Relaxed structures: Pmmn Cu3Sn(100) on Pmc21 ScAlN2(010) [wurtzite (10-10)]

3 cells of Cu3Sn(100) on 5 of ScAlN2(010), with [001] along [001]; the film is strained by +3.7% and +1.4% in the plane and −2.1% along its normal. The learned potential PET-MAD placed the film on the substrate, for up to three pairs of terminations. DFT then relaxed up to 6 Å on each side of the interface, with the rest of the substrate held and the rest of the film rigid, and the same atoms of each slab alone.

The strained slab of Pmmn Cu3Sn(100) alone (54 Cu and 18 Sn atoms), relaxed in r2SCAN+rVV10:
72
Lattice="0 4.9339 0 -16.6087 0 0 0 0 24" pbc="T T F"
Sn -15.565 0.307 6.574
Sn -10.053 0.307 6.573
Sn -4.496 0.307 6.572
Cu -14.261 2.777 6.866
Cu -11.365 2.772 6.865
Cu -8.8 2.792 6.866
Cu -5.761 2.786 6.863
Cu -3.21 2.78 6.863
Cu -0.226 2.788 6.866
Cu -7.274 4.837 6.901
Cu -12.809 4.889 6.89
Cu -1.726 4.856 6.896
Sn -7.274 1.819 8.823
Sn -1.728 1.814 8.839
Sn -12.809 1.805 8.869
Cu -10.045 1.946 8.902
Cu -4.499 1.942 8.902
Cu -15.57 1.95 8.902
Cu -14.254 4.294 8.881
Cu -11.361 4.291 8.879
Cu -8.731 4.301 8.882
Cu -5.813 4.298 8.88
Cu -3.185 4.296 8.878
Cu -0.276 4.298 8.883
Cu -8.698 2.765 10.943
Cu -5.84 2.762 10.942
Cu -3.171 2.765 10.946
Cu -0.301 2.766 10.946
Cu -12.805 4.877 10.932
Cu -7.268 4.897 10.923
Cu -1.736 4.892 10.926
Sn -15.575 0.299 11.015
Sn -10.038 0.297 11.015
Sn -4.502 0.294 11.014
Cu -14.256 2.769 10.953
Cu -11.356 2.767 10.952
Sn -12.805 1.782 12.995
Sn -7.269 1.782 12.995
Sn -1.733 1.782 12.995
Cu -14.155 4.242 13.05
Cu -11.458 4.24 13.049
Cu -8.619 4.242 13.05
Cu -5.922 4.24 13.049
Cu -3.083 4.242 13.05
Cu -0.386 4.24 13.049
Cu -15.574 2.069 13.064
Cu -10.038 2.069 13.064
Cu -4.502 2.069 13.064
Cu -12.806 0.103 15.095
Cu -7.27 0.103 15.095
Cu -1.734 0.103 15.095
Sn -15.575 0.242 15.15
Sn -10.039 0.242 15.15
Sn -4.503 0.242 15.15
Cu -14.13 2.696 15.114
Cu -11.481 2.694 15.115
Cu -8.593 2.696 15.114
Cu -5.945 2.694 15.115
Cu -3.057 2.696 15.114
Cu -0.409 2.694 15.115
Cu -15.571 2.121 17.113
Cu -10.034 2.121 17.113
Cu -4.498 2.121 17.113
Cu -14.084 4.219 17.124
Cu -11.532 4.213 17.125
Cu -8.548 4.219 17.124
Cu -5.996 4.213 17.125
Cu -3.012 4.219 17.124
Cu -0.46 4.213 17.125
Sn -12.808 1.766 17.437
Sn -7.272 1.766 17.437
Sn -1.736 1.766 17.437
